Relaxed structures from a DFT study of Ru (P63/mmc); in shear on (0001) along [1-100]

They can include metastable forms, forms that only their symmetry keeps from distorting, and reference structures, such as a clean host or a free molecule. Many lattices were held, and may come from another functional.

The crystal (Ru), relaxed in r2SCAN with its shear strain held at 1.4% and its other strains free:
{"group": "C2/m", "cell": {"a": 4.684, "b": 2.704, "c": 4.262, "beta": 90.8}, "sites": [["Ru", "4i", 0.1667, 0.5, 0.25]]}

The crystal (Ru), relaxed in r2SCAN with its shear strain held at 3.5% and its other strains free:
{"group": "C2/m", "cell": {"a": 4.683, "b": 2.704, "c": 4.267, "beta": 92.0}, "sites": [["Ru", "4i", 0.1671, 0.5, 0.75]]}

The crystal (Ru), relaxed in r2SCAN with its shear strain held at 7% and its other strains free:
{"group": "C2/m", "cell": {"a": 4.68, "b": 2.704, "c": 4.288, "beta": 93.99}, "sites": [["Ru", "4i", 0.1684, 0.5, 0.7499]]}

The crystal (Ru), relaxed in r2SCAN with its shear strain held at 10.5% and its other strains free:
{"group": "C2/m", "cell": {"a": 4.678, "b": 2.702, "c": 4.32, "beta": 95.94}, "sites": [["Ru", "4i", 0.1715, 0.5, 0.249]]}

The crystal (Ru), relaxed in r2SCAN with its shear strain held at 14% and its other strains free:
{"group": "C2/m", "cell": {"a": 4.679, "b": 2.697, "c": 4.363, "beta": 97.86}, "sites": [["Ru", "4i", 0.1773, 0.5, 0.2466]]}

The crystal (Ru), relaxed in r2SCAN with its shear strain held at 17.5% and its other strains free:
{"group": "C2/m", "cell": {"a": 4.667, "b": 2.689, "c": 4.428, "beta": 99.69}, "sites": [["Ru", "4i", 0.1897, 0.5, 0.2416]]}

The crystal (Ru), relaxed in r2SCAN with its shear strain held at 12.25% and its other strains free:
{"group": "C2/m", "cell": {"a": 4.679, "b": 2.7, "c": 4.339, "beta": 96.91}, "sites": [["Ru", "4i", 0.1738, 0.5, 0.248]]}

The crystal (Ru), relaxed in PBEsol with its shear strain held at 1.4% and its other strains free:
{"group": "C2/m", "cell": {"a": 4.662, "b": 2.692, "c": 4.248, "beta": 90.8}, "sites": [["Ru", "4i", 0.1667, 0.5, 0.25]]}

The crystal (Ru), relaxed in PBEsol with its shear strain held at 3.5% and its other strains free:
{"group": "C2/m", "cell": {"a": 4.661, "b": 2.692, "c": 4.254, "beta": 92.0}, "sites": [["Ru", "4i", 0.1671, 0.5, 0.25]]}

The crystal (Ru), relaxed in PBEsol with its shear strain held at 7% and its other strains free:
{"group": "C2/m", "cell": {"a": 4.658, "b": 2.691, "c": 4.274, "beta": 93.99}, "sites": [["Ru", "4i", 0.1684, 0.5, 0.7499]]}

The crystal (Ru), relaxed in PBEsol with its shear strain held at 10.5% and its other strains free:
{"group": "C2/m", "cell": {"a": 4.655, "b": 2.69, "c": 4.307, "beta": 95.94}, "sites": [["Ru", "4i", 0.1715, 0.5, 0.749]]}

The crystal (Ru), relaxed in PBEsol with its shear strain held at 14% and its other strains free:
{"group": "C2/m", "cell": {"a": 4.655, "b": 2.684, "c": 4.35, "beta": 97.86}, "sites": [["Ru", "4i", 0.1775, 0.5, 0.2466]]}

The crystal (Ru), relaxed in PBEsol with its shear strain held at 17.5% and its other strains free:
{"group": "C2/m", "cell": {"a": 4.643, "b": 2.677, "c": 4.415, "beta": 99.69}, "sites": [["Ru", "4i", 0.1902, 0.5, 0.2416]]}

The crystal (Ru), relaxed in PBEsol with its shear strain held at 12.25% and its other strains free:
{"group": "C2/m", "cell": {"a": 4.656, "b": 2.687, "c": 4.326, "beta": 96.91}, "sites": [["Ru", "4i", 0.1739, 0.5, 0.748]]}

The crystal (Ru), relaxed in RPBE with its shear strain held at 1.4% and its other strains free:
{"group": "C2/m", "cell": {"a": 4.737, "b": 2.735, "c": 4.312, "beta": 90.8}, "sites": [["Ru", "4i", 0.1667, 0.5, 0.25]]}

The crystal (Ru), relaxed in RPBE with its shear strain held at 3.5% and its other strains free:
{"group": "C2/m", "cell": {"a": 4.736, "b": 2.735, "c": 4.318, "beta": 92.0}, "sites": [["Ru", "4i", 0.1671, 0.5, 0.25]]}

The crystal (Ru), relaxed in RPBE with its shear strain held at 7% and its other strains free:
{"group": "C2/m", "cell": {"a": 4.733, "b": 2.734, "c": 4.339, "beta": 93.99}, "sites": [["Ru", "4i", 0.1684, 0.5, 0.2499]]}

The crystal (Ru), relaxed in RPBE with its shear strain held at 10.5% and its other strains free:
{"group": "C2/m", "cell": {"a": 4.732, "b": 2.733, "c": 4.371, "beta": 95.94}, "sites": [["Ru", "4i", 0.1716, 0.5, 0.7488]]}

The crystal (Ru), relaxed in RPBE with its shear strain held at 14% and its other strains free:
{"group": "C2/m", "cell": {"a": 4.733, "b": 2.727, "c": 4.416, "beta": 97.85}, "sites": [["Ru", "4i", 0.1776, 0.5, 0.2464]]}

The crystal (Ru), relaxed in RPBE with its shear strain held at 17.5% and its other strains free:
{"group": "C2/m", "cell": {"a": 4.721, "b": 2.719, "c": 4.483, "beta": 99.69}, "sites": [["Ru", "4i", 0.19, 0.5, 0.2413]]}

The crystal (Ru), relaxed in RPBE with its shear strain held at 12.25% and its other strains free:
{"group": "C2/m", "cell": {"a": 4.733, "b": 2.73, "c": 4.392, "beta": 96.91}, "sites": [["Ru", "4i", 0.174, 0.5, 0.2478]]}
